Relaxed point defects in K2SrCu2Ge2Se6 (C2)

Each is one defect in a periodic cell, named by the atoms that it adds and removes. Nearby atoms may have rearranged, and its site needn't be the most stable one. Unless it was free, the lattice is the bulk crystal's, which may come from another functional.

Sr in place of one Se atom (Cu8Ge8K8Se23Sr5, charge +2), loosely relaxed in r2SCAN+rVV10:
52
Lattice="-5.8333 -6.0211 8.637 -5.8333 6.0211 8.637 -8.0639 -6.0211 -8.5671" pbc="T T T"
K -9.399 -3.839 -4.339
Se -8.137 -6.097 -2.111
Se -11.577 -8.043 -1.979
Se -11.523 -4.097 -1.962
Se -8.056 -2.116 -1.879
Cu -6.907 -4.139 -1.52
Ge -10.441 -6.089 -1.3
Sr -3.414 -2.043 0.045
Sr -13.805 -8.351 0.138
Sr -10.446 -2.015 0.065
Ge -10.437 -6.097 1.145
Ge -6.942 -0.114 1.316
Cu -7.061 -4.06 1.403
Ge -13.69 -0.419 1.591
Se -9.314 -8.05 1.914
Se -12.709 -5.984 1.882
Se -5.842 -2.116 1.934
Se -9.343 -4.159 1.987
Se -2.153 -0.093 2.044
Se -9.218 -0.043 2.228
Se -12.718 -10.23 2.255
K -11.615 -7.88 4.312
K -11.648 -4.18 4.324
K -4.718 -4.117 4.311
K -15.251 -2.308 4.281
K -7.909 2.237 4.319
K -7.849 -2.223 4.431
Sr -11.588 -0.049 4.404
Se -10.356 -2.029 6.493
Se -10.416 1.902 6.525
Se -14.01 -4.255 6.653
Se -17.464 -5.98 6.795
Se -10.576 -6.036 6.782
Se -7.016 -4.273 6.768
Se -6.879 4.044 6.752
Se -6.934 -0.005 6.878
Cu -5.728 2.059 7.056
Cu -9.315 -4.097 7.259
Cu -16.279 -4 7.276
Ge -9.286 -0.05 7.376
Ge -12.845 -6.134 7.499
Sr -12.777 -2.195 8.562
Cu -6.457 0.847 9.129
Ge -9.501 -0.125 9.803
Cu -9.263 -4.24 9.965
Cu -16.26 -4.085 10.296
Se -8.34 -2.111 10.394
Se -11.744 -0.056 10.533
Se -8.172 1.682 10.526
Se -11.549 -4.222 10.59
K -10.459 -1.986 12.945
Ge -11.59 -0.078 16.317

Sr in place of one Se atom (Cu8Ge8K8Se23Sr5, charge +4), loosely relaxed in r2SCAN+rVV10:
52
Lattice="-5.8333 -6.0211 8.637 -5.8333 6.0211 8.637 -8.0639 -6.0211 -8.5671" pbc="T T T"
Ge -8.037 -6.039 -7.269
K -9.324 -3.827 -4.305
Se -11.683 -4.529 -2.237
Se -8.133 -6.124 -2.075
Se -8.095 -2.194 -1.724
Se -11.456 -8.312 -1.542
Cu -6.879 -4.18 -1.437
Ge -10.385 -6.177 -1.21
Sr -10.808 -2.491 -0.125
Sr -3.374 -2.181 0.024
Cu -10.925 -9.12 0.688
Ge -6.498 -0.098 1.149
Ge -10.289 -5.972 1.23
Cu -6.846 -3.988 1.323
Cu -13.893 -4.02 1.467
Se -12.606 -5.941 1.818
Se -9.137 -4.029 1.945
Se -9.333 -7.986 2.016
Se -2.225 -0.026 2.015
Se -12.527 -10.214 2.139
Se -5.71 -2.048 2.073
Se -12.818 -2.008 2.234
K -11.731 -7.912 4.327
K -11.497 -4.232 4.327
K -4.624 -4.145 4.372
K -7.884 -2.334 4.409
K -15.384 -2.221 4.386
K -7.946 2.286 4.371
Sr -11.769 -0.146 4.5
Se -7.01 -0.066 6.522
Se -10.435 1.828 6.511
Se -13.854 -4.276 6.632
Se -10.356 -2.086 6.571
Se -17.405 -6.185 6.727
Se -6.973 -4.292 6.745
Se -10.485 -6.141 6.794
Se -6.735 3.842 6.921
Cu -16.1 -4.325 7.145
Cu -9.283 -4.152 7.203
Ge -9.218 -0.095 7.332
Ge -12.803 -6.213 7.392
Cu -5.741 1.761 7.355
Sr -12.793 -2.138 8.615
Sr -5.98 -2.069 8.669
Ge -9.352 -0.06 9.776
Cu -9.212 -4.119 9.963
Se -11.602 0.014 10.484
Se -11.511 -4.156 10.621
Se -8.326 -2.041 10.562
Se -8.109 1.761 10.608
K -10.537 -2.052 12.946
Ge -11.558 -0.124 16.143

Sr in place of one Se atom (Cu8Ge8K8Se23Sr5, charge +3, atomic moments summing to 0.6 μB), loosely relaxed in r2SCAN+rVV10:
52
Lattice="-5.8333 -6.0211 8.637 -5.8333 6.0211 8.637 -8.0639 -6.0211 -8.5671" pbc="T T T"
Ge -8.015 -6.05 -7.288
K -9.302 -3.804 -4.286
Se -11.645 -4.497 -2.205
Se -8.11 -6.146 -2.069
Se -8.041 -2.173 -1.757
Se -11.443 -8.324 -1.553
Cu -6.873 -4.18 -1.438
Ge -10.365 -6.189 -1.215
Sr -10.677 -2.424 -0.137
Sr -3.455 -2.088 0.031
Cu -10.917 -9.133 0.673
Ge -10.282 -5.983 1.225
Cu -13.89 -4.009 1.446
Cu -6.817 -3.966 1.37
Ge -6.988 -0.103 1.439
Se -12.605 -5.939 1.802
Se -9.332 -7.999 2.013
Se -9.126 -4.052 1.953
Se -2.187 -0.015 2.046
Se -12.52 -10.214 2.132
Se -5.716 -2.023 2.074
Se -12.769 -2.012 2.203
K -11.736 -7.879 4.339
K -11.509 -4.234 4.33
K -4.646 -4.122 4.329
K -7.927 2.221 4.318
K -15.324 -2.269 4.394
K -7.875 -2.307 4.385
Sr -11.744 -0.135 4.492
Se -6.987 -0.062 6.528
Se -10.421 1.838 6.5
Se -13.837 -4.322 6.628
Se -10.338 -2.076 6.557
Se -17.423 -6.191 6.679
Se -6.985 -4.29 6.742
Se -10.513 -6.12 6.762
Se -6.779 3.842 6.918
Cu -16.083 -4.351 7.132
Cu -9.301 -4.164 7.235
Ge -9.206 -0.082 7.32
Cu -5.724 1.788 7.339
Ge -12.766 -6.205 7.591
Sr -12.777 -2.211 8.609
Sr -5.971 -2.076 8.662
Ge -9.339 -0.056 9.762
Cu -9.215 -4.132 9.96
Se -11.595 0.002 10.444
Se -11.506 -4.204 10.575
Se -8.315 -2.04 10.559
Se -8.118 1.798 10.558
K -10.585 -2.093 12.9
Ge -11.568 -0.133 16.117

Cu in place of one K atom (Cu9Ge8K7Se24Sr4, charge +2), loosely relaxed in r2SCAN+rVV10:
52
Lattice="-5.8333 -6.0211 8.637 -5.8333 6.0211 8.637 -8.0639 -6.0211 -8.5671" pbc="T T T"
Ge -8.211 -6.008 -7.125
Cu -9.331 -7.327 -4.279
K -9.239 -3.7 -4.268
Se -11.064 -7.942 -2.595
Se -8.064 -6.051 -2.28
Se -11.573 -4.134 -1.951
Se -8.093 -2.176 -1.719
Ge -10.276 -6.019 -1.389
Cu -6.824 -4.138 -1.425
Sr -13.617 -8.171 -0.212
Sr -3.422 -2.199 0.182
Sr -10.592 -2.128 0.219
Ge -10.416 -6.13 1.062
Cu -6.864 -4.143 1.326
Ge -7.041 -0.15 1.309
Cu -13.936 -3.916 1.702
Se -9.467 -8.188 1.753
Se -12.703 -5.942 1.757
Se -9.173 -4.311 1.905
Se -5.88 -2.104 2.025
Se -12.739 -10.15 2.056
Se -9.278 -0.076 2.131
Se -2.373 -0.036 2.353
Se -13.345 -1.899 2.806
K -11.542 -4.128 4.35
K -4.703 -4.11 4.321
K -8.122 -2.248 4.336
K -8.131 2.144 4.34
K -11.621 -8.074 4.357
Se -6.981 -0.072 6.545
Se -13.939 -4.348 6.566
Se -10.379 -2.094 6.635
Se -10.393 1.803 6.685
Se -10.514 -6.147 6.834
Se -7.087 -4.332 6.767
Se -6.78 3.819 6.942
Se -17.482 -5.925 6.973
Cu -16.185 -3.947 7.152
Cu -9.39 -4.124 7.39
Ge -9.214 -0.15 7.363
Ge -12.798 -6.178 7.522
Cu -5.731 1.746 7.451
Sr -12.817 -2.175 8.514
Ge -9.272 -0.186 9.785
Cu -16.33 -4.241 9.9
Cu -9.442 -4.135 10.062
Se -8.12 -2.219 10.316
Se -11.548 -0.142 10.504
Se -11.692 -4.228 10.645
Se -8.137 1.635 10.764
K -10.437 -2.06 12.957
Ge -11.687 -0.134 16.257

Cu in place of one K atom (Cu9Ge8K7Se24Sr4, charge -2), relaxed in r2SCAN+rVV10:
52
Lattice="-5.8333 -6.0211 8.637 -5.8333 6.0211 8.637 -8.0639 -6.0211 -8.5671" pbc="T T T"
Ge -8.069 -6.135 -7.429
Cu -9.844 -2.9 -3.206
Se -8.155 -6.164 -1.999
Se -11.495 -4.182 -1.966
Se -11.662 -8.093 -1.779
Se -8.083 -2.193 -1.681
Cu -6.907 -4.24 -1.447
Ge -10.384 -6.165 -1.204
Sr -3.564 -2.412 -0.178
Sr -10.508 -2.069 0.126
Ge -10.406 -6.113 1.23
Ge -6.826 -0.048 1.23
Cu -6.908 -4.069 1.345
Cu -13.871 -4.031 1.499
Se -12.632 -10.233 1.685
Se -2.293 -0.192 1.692
Se -5.779 -2.057 1.945
Se -9.34 -8.095 1.991
Se -12.669 -6.017 1.962
Se -9.205 -4.202 1.985
Se -9.094 -0.033 1.995
Se -12.783 -2.008 2.112
Se -15.755 -8.44 3.176
K -12.255 -8.339 4.192
K -4.61 -4.017 4.269
K -8.089 -2.136 4.315
K -15.245 -1.98 4.312
K -8.087 2.05 4.259
K -11.622 -4.005 4.355
Se -10.589 1.78 6.227
Se -10.553 -6.186 6.526
Se -6.981 -0.049 6.531
Se -17.439 -6.12 6.605
Se -6.931 3.919 6.635
Se -14.004 -4.222 6.69
Se -6.994 -4.219 6.65
Se -10.336 -2.075 6.672
Cu -9.337 -4.198 7.007
Cu -5.775 1.914 7.109
Cu -16.318 -4.095 7.239
Ge -12.768 -6.121 7.413
Ge -9.292 0.055 7.371
Sr -12.702 -2.117 8.656
Sr -6.298 -2.06 8.869
Ge -9.039 -0.307 9.862
Cu -16.147 -4.139 9.956
Se -11.435 0.018 10.454
Se -11.419 -4.173 10.631
Se -8.093 1.846 10.587
Cu -9.018 -4.114 10.809
K -10.639 -2.006 12.864
Ge -11.628 -0.136 15.986

Cu in place of one K atom (Cu9Ge8K7Se24Sr4, charge -4), relaxed in r2SCAN+rVV10:
52
Lattice="-5.8333 -6.0211 8.637 -5.8333 6.0211 8.637 -8.0639 -6.0211 -8.5671" pbc="T T T"
Ge -8.059 -6.115 -7.379
Cu -10.137 -3.339 -3.617
Se -8.293 -2.506 -2.354
Se -11.521 -4.236 -1.921
Se -11.705 -8.098 -1.768
Se -8.097 -6.421 -1.792
Cu -7.039 -4.349 -1.693
Ge -10.372 -6.217 -1.194
Sr -3.67 -2.261 -0.162
Sr -10.144 -2.004 -0.031
Ge -10.406 -6.102 1.226
Ge -6.764 0.253 1.237
Cu -6.886 -4.017 1.365
Cu -13.88 -3.993 1.474
Se -12.702 -10.179 1.774
Se -2.267 -0.152 1.841
Se -12.689 -5.995 1.925
Se -12.655 -2.017 1.933
Se -5.862 -1.951 1.938
Se -9.327 -8.079 1.999
Se -9.2 -4.189 1.982
Se -9.112 0.026 2.046
Se -5.487 1.857 2.686
Se -15.875 -8.154 3.043
K -11.958 -8.194 4.112
K -4.617 -3.93 4.22
K -11.668 -3.991 4.347
K -8.143 -2.085 4.277
K -15.11 -2.031 4.338
K -8.169 2.088 4.344
Se -10.646 1.883 6.239
Se -10.651 -6.178 6.493
Se -7.034 -0.081 6.501
Se -13.998 -4.202 6.623
Se -7.027 -4.227 6.625
Se -17.449 -6.029 6.706
Se -10.379 -2.094 6.694
Se -6.932 3.902 6.732
Cu -9.383 -4.233 6.93
Cu -5.806 1.848 7.04
Cu -16.26 -4.028 7.229
Ge -9.366 0.103 7.349
Ge -13.009 -6.349 7.397
Sr -12.567 -2.505 8.848
Sr -6.328 -2.042 8.824
Ge -9.026 -0.261 9.835
Cu -16.205 -4.112 10.027
Se -11.447 0.028 10.406
Se -8.111 1.93 10.544
Cu -8.953 -4.1 11.137
K -10.661 -1.704 12.97
Ge -11.646 -0.111 16.042

Cu in place of one K atom (Cu9Ge8K7Se24Sr4, charge +1, atomic moments summing to 0.8 μB), relaxed in r2SCAN+rVV10:
52
Lattice="-5.8333 -6.0211 8.637 -5.8333 6.0211 8.637 -8.0639 -6.0211 -8.5671" pbc="T T T"
Ge -8.215 -6.034 -7.122
Cu -9.311 -7.355 -4.282
K -9.239 -3.729 -4.267
Se -11.089 -7.953 -2.583
Se -8.057 -6.068 -2.276
Se -11.556 -4.141 -1.946
Se -8.1 -2.174 -1.713
Cu -6.83 -4.147 -1.452
Ge -10.269 -6.038 -1.397
Sr -13.622 -8.175 -0.205
Sr -3.436 -2.181 0.182
Sr -10.615 -2.139 0.248
Ge -10.41 -6.138 1.061
Cu -6.863 -4.136 1.334
Ge -7.033 -0.13 1.312
Cu -13.932 -3.94 1.65
Se -9.455 -8.195 1.75
Se -12.691 -5.959 1.764
Se -9.175 -4.312 1.912
Se -5.883 -2.086 2.034
Se -12.756 -10.157 2.053
Se -9.274 -0.081 2.135
Se -2.376 -0.039 2.332
Se -13.295 -1.924 2.758
K -4.685 -4.116 4.319
K -8.124 -2.247 4.341
K -8.128 2.132 4.343
K -11.625 -8.078 4.357
K -11.56 -4.119 4.357
Se -6.978 -0.079 6.548
Se -13.943 -4.335 6.579
Se -10.373 -2.082 6.638
Se -10.378 1.837 6.688
Se -10.527 -6.146 6.832
Se -7.089 -4.327 6.769
Se -6.793 3.822 6.941
Se -17.477 -5.942 6.983
Cu -16.2 -3.948 7.166
Cu -9.395 -4.121 7.377
Ge -9.222 -0.128 7.362
Cu -5.728 1.752 7.426
Ge -12.812 -6.177 7.52
Sr -12.809 -2.162 8.503
Ge -9.267 -0.173 9.787
Cu -16.339 -4.244 9.917
Cu -9.429 -4.122 10.098
Se -8.116 -2.189 10.342
Se -11.546 -0.136 10.506
Se -11.705 -4.191 10.634
Se -8.14 1.663 10.749
K -10.438 -2.067 12.961
Ge -11.689 -0.134 16.257

Cu in place of one K atom (Cu9Ge8K7Se24Sr4, charge -1, atomic moments summing to 0.7 μB), relaxed in r2SCAN+rVV10:
52
Lattice="-5.8333 -6.0211 8.637 -5.8333 6.0211 8.637 -8.0639 -6.0211 -8.5671" pbc="T T T"
Cu -9.926 -2.669 -3.356
Se -11.482 -4.163 -2.091
Se -8.145 -6.141 -2.01
Se -11.629 -8.088 -1.809
Se -8.093 -2.188 -1.846
Cu -6.925 -4.218 -1.414
Ge -10.378 -6.13 -1.246
Sr -3.528 -2.232 -0.087
Sr -10.48 -2.1 0.071
Ge -10.414 -6.095 1.202
Ge -13.873 -0.111 1.224
Ge -6.871 -0.076 1.194
Cu -6.904 -4.08 1.365
Cu -13.877 -4.064 1.483
Se -12.629 -10.242 1.781
Se -2.238 -0.141 1.815
Se -9.341 -8.072 1.978
Se -12.668 -6.039 1.966
Se -9.202 -4.198 1.964
Se -5.81 -2.056 1.95
Se -9.13 -0.035 1.955
Se -12.775 -2.046 2.054
K -11.971 -8.344 4.228
K -11.621 -3.998 4.341
K -4.622 -3.979 4.286
K -8.109 -2.14 4.309
K -15.175 -2.02 4.336
K -8.166 2.007 4.301
Se -10.564 -6.206 6.491
Se -17.441 -6.135 6.579
Se -6.988 -4.245 6.647
Se -6.972 -0.077 6.573
Se -10.506 1.73 6.552
Se -14.001 -4.217 6.681
Se -10.316 -2.15 6.732
Se -6.937 3.892 6.689
Cu -9.313 -4.271 7.042
Cu -5.744 1.894 7.094
Cu -16.316 -4.109 7.225
Ge -12.786 -6.134 7.37
Ge -9.226 -0.112 7.484
Sr -12.736 -2.106 8.658
Sr -6.131 -2.096 8.787
Cu -16.155 -4.109 9.946
Ge -9.1 -0.268 10.023
Se -11.481 -0.004 10.543
Se -11.485 -4.197 10.603
Se -8.099 1.855 10.596
Cu -9.099 -4.084 10.695
Se -7.871 -2.26 11.516
K -10.773 -2.057 12.874
Ge -11.624 -0.153 15.995

Cu in place of one Sr atom (Cu9Ge8K8Se24Sr3, charge +1, atomic moments summing to 1.6 μB), relaxed in r2SCAN+rVV10:
52
Lattice="-5.8333 -6.0211 8.637 -5.8333 6.0211 8.637 -8.0639 -6.0211 -8.5671" pbc="T T T"
Ge -8.086 -6.066 -7.366
K -9.207 -3.965 -4.303
Se -8.279 -6.11 -1.965
Se -11.656 -4.208 -1.91
Se -7.995 -2.118 -1.878
Se -11.793 -8.149 -1.572
Cu -6.944 -4.202 -1.348
Ge -10.527 -6.137 -1.132
Sr -10.425 -2.099 0.045
Sr -3.492 -2.132 0.013
Ge -10.488 -6.134 1.28
Ge -6.958 -0.083 1.252
Cu -6.957 -4.19 1.4
Cu -13.846 -4.054 1.451
Se -12.791 -9.996 1.706
Se -12.827 -6.174 1.822
Se -9.33 -8.066 2.043
Se -9.268 -4.226 2.017
Se -5.911 -2.107 1.961
Se -9.217 -0.015 2.043
Se -2.26 -0.045 1.999
Se -12.78 -1.995 2.069
K -11.629 -8.164 4.329
K -11.692 -4.051 4.346
K -4.706 -3.952 4.371
K -15.204 -2.167 4.423
K -8.127 -2.146 4.39
K -8.042 1.974 4.365
Se -6.971 4.031 6.634
Se -17.489 -6.054 6.685
Se -10.518 -6.04 6.679
Se -10.414 -2.072 6.694
Se -10.472 1.76 6.665
Se -14.032 -4.205 6.761
Se -6.907 -0.156 6.889
Se -6.954 -3.973 6.992
Cu -9.298 -4.084 7.314
Cu -5.898 1.981 7.265
Cu -16.329 -4.081 7.38
Ge -9.25 -0.138 7.427
Ge -12.78 -6.11 7.454
Cu -5.853 -2.136 8.604
Sr -12.793 -2.069 8.675
Ge -9.22 -0.118 9.838
Cu -9.25 -4.062 9.994
Cu -16.266 -4.068 10.081
Se -7.949 -2.118 10.294
Se -11.549 -4.197 10.595
Se -8.091 1.808 10.623
Se -11.468 -0.079 10.672
K -10.374 -2.157 12.923
Ge -11.656 -0.045 16.061

Cu in place of one Ge atom (Cu9Ge7K8Se24Sr4, charge +1), relaxed in r2SCAN+rVV10:
52
Lattice="-5.8333 -6.0211 8.637 -5.8333 6.0211 8.637 -8.0639 -6.0211 -8.5671" pbc="T T T"
Cu -8.19 -6.055 -7.158
K -9.218 -4.08 -4.335
Se -8.14 -6.078 -1.956
Se -8.058 -2.082 -1.95
Se -11.501 -8.076 -1.907
Se -11.575 -4.2 -1.901
Cu -6.963 -4.099 -1.382
Ge -10.385 -6.11 -1.187
Sr -3.564 -2.152 -0.014
Sr -13.848 -8.167 0.075
Sr -10.378 -2.088 0.072
Ge -6.948 -0.111 1.211
Ge -10.416 -6.075 1.255
Cu -6.914 -4.147 1.399
Cu -13.9 -4.057 1.47
Se -2.372 -0.009 1.784
Se -12.585 -10.326 1.884
Se -12.834 -2.029 1.861
Se -9.285 -8.032 2.029
Se -12.683 -6.019 2.034
Se -9.208 -4.193 2.021
Se -5.897 -2.095 1.986
Se -9.165 0 2.056
K -11.636 -8.2 4.313
K -11.641 -3.911 4.328
K -15.105 -2.073 4.302
K -4.68 -4.021 4.363
K -8.112 -2.147 4.375
K -8.096 2.07 4.395
Se -10.55 -6.078 6.612
Se -13.997 -4.207 6.688
Se -10.381 -2.101 6.72
Se -7.016 -0.067 6.672
Se -10.508 1.76 6.653
Se -7.031 -4.258 6.799
Se -6.905 3.917 6.846
Se -17.525 -6.044 6.862
Cu -9.332 -4.146 7.247
Cu -16.275 -4.094 7.3
Cu -5.801 1.881 7.26
Ge -12.793 -6.123 7.395
Ge -9.279 -0.11 7.418
Sr -12.782 -2.129 8.646
Ge -9.321 -0.103 9.856
Cu -9.363 -4.005 9.991
Cu -16.181 -4.045 10.122
Se -11.606 -4.232 10.647
Se -8.182 -2.065 10.61
Se -8.116 1.788 10.629
Se -11.559 -0.084 10.656
K -10.463 -2.123 13.023
Ge -11.692 -0.123 16.238

Cu in place of one Ge atom (Cu9Ge7K8Se24Sr4, charge +3), loosely relaxed in r2SCAN+rVV10:
52
Lattice="-5.8333 -6.0211 8.637 -5.8333 6.0211 8.637 -8.0639 -6.0211 -8.5671" pbc="T T T"
K -9.037 -4.058 -4.409
Se -11.362 -4.255 -2.191
Se -8.017 -6.142 -2.089
Se -11.458 -8.1 -1.956
Se -8.028 -2.101 -1.839
Cu -6.962 -4.137 -1.367
Ge -10.257 -6.154 -1.348
Sr -10.413 -2.292 0.045
Sr -13.799 -7.923 0.062
Sr -3.614 -2.314 0.056
Cu -14.207 -4.098 0.773
Ge -10.38 -6.01 1.092
Ge -6.983 -0.102 1.336
Cu -6.783 -4.045 1.418
Se -13.627 0.001 1.583
Se -12.649 -5.602 1.8
Se -12.338 -10.06 1.852
Se -9.439 -8.005 2.004
Se -9.086 -4.234 1.993
Se -9.248 -0.143 2.048
Se -5.809 -1.998 2.162
Se -2.852 -0.197 2.199
K -11.715 -7.951 4.347
K -14.992 -2.218 4.285
K -4.616 -4.075 4.402
K -11.49 -4.021 4.408
K -8.131 -2.289 4.4
K -8.272 2.097 4.446
Se -7.053 -0.154 6.506
Se -13.879 -4.233 6.75
Se -10.527 1.707 6.654
Se -10.485 -6.132 6.756
Se -10.323 -2.192 6.801
Se -17.313 -6.084 6.863
Se -6.944 -4.404 7.001
Cu -5.513 1.51 6.98
Cu -16.156 -4.056 7.271
Ge -9.278 -0.15 7.417
Ge -12.735 -6.156 7.53
Cu -9.31 -4.207 7.498
Se -6.578 3.593 7.514
Sr -12.798 -2.059 8.681
Cu -7.577 -5.005 9.242
Cu -15.91 -4.112 9.895
Ge -9.303 -0.169 9.858
Cu -9.625 -4.161 10.252
Se -8.264 -2.233 10.52
Se -11.529 -0.05 10.669
Se -8.078 1.67 10.693
Se -11.878 -4.11 10.794
K -10.482 -2.106 13.038
Ge -11.409 -0.259 16.293

Cu in place of one Ge atom (Cu9Ge7K8Se24Sr4, charge -1, atomic moments summing to 1.5 μB), relaxed in r2SCAN+rVV10:
52
Lattice="-5.8333 -6.0211 8.637 -5.8333 6.0211 8.637 -8.0639 -6.0211 -8.5671" pbc="T T T"
Cu -8.151 -6.051 -7.175
K -9.196 -4.055 -4.341
Se -8.155 -6.076 -1.958
Se -11.508 -8.087 -1.892
Se -11.596 -4.209 -1.909
Se -8.074 -2.09 -1.905
Cu -6.958 -4.107 -1.369
Ge -10.405 -6.112 -1.175
Sr -3.398 -2.063 0.01
Sr -13.883 -8.305 0.078
Sr -10.51 -2.037 0.064
Ge -6.951 -0.112 1.235
Ge -10.424 -6.091 1.267
Cu -6.946 -4.12 1.436
Cu -13.873 -4.097 1.484
Se -5.841 -2.093 1.944
Se -2.357 -0.014 1.931
Se -12.575 -10.28 2.003
Se -9.243 -8.004 2.044
Se -12.694 -6.098 2.005
Se -9.251 -4.157 1.974
Se -12.846 -2.07 1.971
Se -9.185 -0.026 2.04
K -11.616 -8.191 4.334
K -11.637 -3.959 4.314
K -4.659 -4.014 4.332
K -8.089 -2.152 4.35
K -15.12 -2.074 4.299
K -8.121 2.026 4.397
Se -10.542 -6.079 6.634
Se -7.04 -4.266 6.636
Se -17.506 -6.043 6.728
Se -13.976 -4.213 6.692
Se -10.396 -2.075 6.696
Se -7.018 -0.089 6.708
Se -10.487 1.816 6.719
Se -6.892 3.948 6.689
Cu -9.318 -4.124 7.23
Cu -5.839 1.912 7.236
Cu -16.269 -4.109 7.291
Ge -12.785 -6.131 7.424
Ge -9.286 -0.102 7.43
Sr -12.781 -2.121 8.639
Ge -9.322 -0.096 9.866
Cu -9.37 -4.074 10.04
Cu -16.161 -4.025 10.139
Se -11.654 -4.195 10.634
Se -8.222 -2.078 10.588
Se -11.574 -0.067 10.641
Se -8.117 1.797 10.607
K -10.465 -2.125 12.99
Ge -11.672 -0.099 16.27

Cu in place of one Ge atom (Cu9Ge7K8Se24Sr4, charge -3), loosely relaxed in r2SCAN+rVV10:
52
Lattice="-5.8333 -6.0211 8.637 -5.8333 6.0211 8.637 -8.0639 -6.0211 -8.5671" pbc="T T T"
Cu -8.121 -6.093 -7.19
K -9.164 -4.01 -4.343
Se -8.152 -6.073 -1.958
Se -11.503 -8.106 -1.877
Se -11.597 -4.22 -1.926
Se -8.108 -2.089 -1.856
Cu -6.955 -4.1 -1.366
Ge -10.409 -6.117 -1.173
Sr -13.89 -8.51 0.098
Sr -10.69 -1.974 0.077
Sr -3.201 -1.941 0.054
Ge -6.973 -0.116 1.248
Ge -10.422 -6.105 1.265
Cu -6.95 -4.107 1.429
Cu -13.818 -4.162 1.505
Se -9.266 -4.123 1.902
Se -5.806 -2.091 1.9
Se -12.691 -6.194 1.958
Se -9.222 -0.029 2.015
Se -9.208 -7.987 2.056
Se -12.862 -2.126 2.085
Se -2.356 0.034 2.087
Se -12.593 -10.254 2.154
K -11.617 -4.034 4.281
K -4.647 -3.989 4.303
K -8.108 -2.131 4.315
K -15.119 -2.045 4.299
K -11.602 -8.178 4.358
K -8.176 1.976 4.404
Se -7.07 -4.278 6.464
Se -6.874 3.937 6.549
Se -17.485 -6.035 6.584
Se -10.528 -6.063 6.666
Se -13.953 -4.218 6.687
Se -10.426 -2.025 6.663
Se -7.011 -0.113 6.745
Se -10.465 1.889 6.801
Cu -9.304 -4.065 7.203
Cu -5.849 1.922 7.222
Cu -16.26 -4.14 7.282
Ge -12.779 -6.14 7.444
Ge -9.288 -0.079 7.444
Sr -12.78 -2.121 8.637
Ge -9.322 -0.08 9.877
Cu -9.401 -4.107 10.092
Cu -16.192 -3.988 10.171
Se -8.252 -2.088 10.548
Se -11.708 -4.176 10.638
Se -11.59 -0.063 10.638
Se -8.083 1.799 10.59
K -10.444 -2.144 12.954
Ge -11.664 -0.084 16.307

Cu in place of one Ge atom (Cu9Ge7K8Se24Sr4, charge +2, atomic moments summing to 0.7 μB), loosely relaxed in r2SCAN+rVV10:
52
Lattice="-5.8333 -6.0211 8.637 -5.8333 6.0211 8.637 -8.0639 -6.0211 -8.5671" pbc="T T T"
K -9.004 -4.089 -4.448
Se -11.337 -4.25 -2.165
Se -8.023 -6.152 -2.057
Se -11.462 -8.111 -1.926
Se -8.05 -2.12 -1.857
Cu -6.954 -4.146 -1.371
Ge -10.266 -6.164 -1.306
Sr -13.852 -7.946 0.038
Sr -10.474 -2.166 0.02
Sr -3.594 -2.211 0.115
Cu -14.219 -4.114 0.766
Ge -10.398 -6 1.133
Ge -6.988 -0.145 1.329
Cu -6.89 -4.129 1.441
Se -13.403 -0.081 1.477
Se -12.315 -10.016 1.761
Se -12.692 -5.653 1.811
Se -9.202 -4.141 1.958
Se -9.244 -0.085 2.043
Se -9.299 -7.891 2.082
Se -5.884 -2.089 2.112
Se -2.849 -0.158 2.311
K -11.696 -8.011 4.332
K -15.021 -2.201 4.304
K -11.535 -4.021 4.419
K -4.648 -4.024 4.374
K -8.156 -2.267 4.38
K -8.231 2.119 4.46
Se -7.053 -0.142 6.497
Se -17.317 -6.084 6.683
Se -10.509 -6.146 6.725
Se -13.914 -4.259 6.746
Se -10.5 1.753 6.704
Se -10.293 -2.197 6.815
Se -6.967 -4.441 7.011
Cu -5.496 1.512 6.979
Cu -16.186 -4.085 7.325
Ge -9.275 -0.133 7.435
Ge -12.757 -6.18 7.519
Cu -9.331 -4.248 7.548
Se -6.564 3.595 7.507
Sr -12.783 -2.105 8.669
Cu -7.552 -5.153 9.242
Ge -9.313 -0.146 9.879
Cu -15.846 -3.981 10.023
Cu -9.575 -4.14 10.238
Se -8.254 -2.184 10.545
Se -11.551 -0.08 10.674
Se -8.103 1.714 10.688
Se -11.848 -4.155 10.758
K -10.481 -2.173 13.005
Ge -11.361 -0.258 16.237

Cu in place of one Ge atom (Cu9Ge7K8Se24Sr4, charge -2, atomic moments summing to 0.7 μB), relaxed in r2SCAN+rVV10:
52
Lattice="-5.8333 -6.0211 8.637 -5.8333 6.0211 8.637 -8.0639 -6.0211 -8.5671" pbc="T T T"
Cu -8.06 -6.097 -7.197
K -9.173 -4.045 -4.381
Se -8.159 -6.073 -1.969
Se -11.511 -8.084 -1.903
Se -11.596 -4.21 -1.922
Se -8.091 -2.09 -1.892
Cu -6.961 -4.104 -1.371
Ge -10.41 -6.111 -1.172
Sr -3.355 -2.031 0.018
Sr -13.895 -8.319 0.091
Sr -10.565 -2.031 0.086
Ge -6.97 -0.108 1.25
Ge -10.416 -6.109 1.274
Cu -6.942 -4.104 1.438
Cu -13.852 -4.173 1.509
Se -5.824 -2.083 1.941
Se -2.316 0.014 1.897
Se -12.608 -10.21 2.007
Se -9.208 -7.999 2.049
Se -12.673 -6.161 2.015
Se -9.247 -4.156 1.955
Se -12.841 -2.137 1.989
Se -9.205 -0.031 2.047
K -11.613 -8.215 4.329
K -11.636 -3.984 4.294
K -4.653 -4.017 4.326
K -8.091 -2.156 4.345
K -15.126 -2.044 4.259
K -8.14 2.026 4.4
Se -10.554 -6.079 6.634
Se -7.038 -4.267 6.611
Se -17.504 -6.039 6.71
Se -13.984 -4.21 6.689
Se -10.397 -2.073 6.688
Se -7.026 -0.076 6.708
Se -10.487 1.829 6.736
Se -6.883 3.96 6.66
Cu -9.314 -4.128 7.238
Cu -16.278 -4.104 7.311
Cu -5.838 1.926 7.253
Ge -12.797 -6.13 7.434
Ge -9.292 -0.099 7.442
Sr -12.781 -2.119 8.628
Ge -9.328 -0.082 9.88
Cu -9.386 -4.093 10.085
Cu -16.164 -4.009 10.175
Se -11.686 -4.175 10.635
Se -8.25 -2.073 10.578
Se -11.591 -0.064 10.637
Se -8.106 1.809 10.589
K -10.463 -2.126 12.983
Ge -11.667 -0.09 16.301
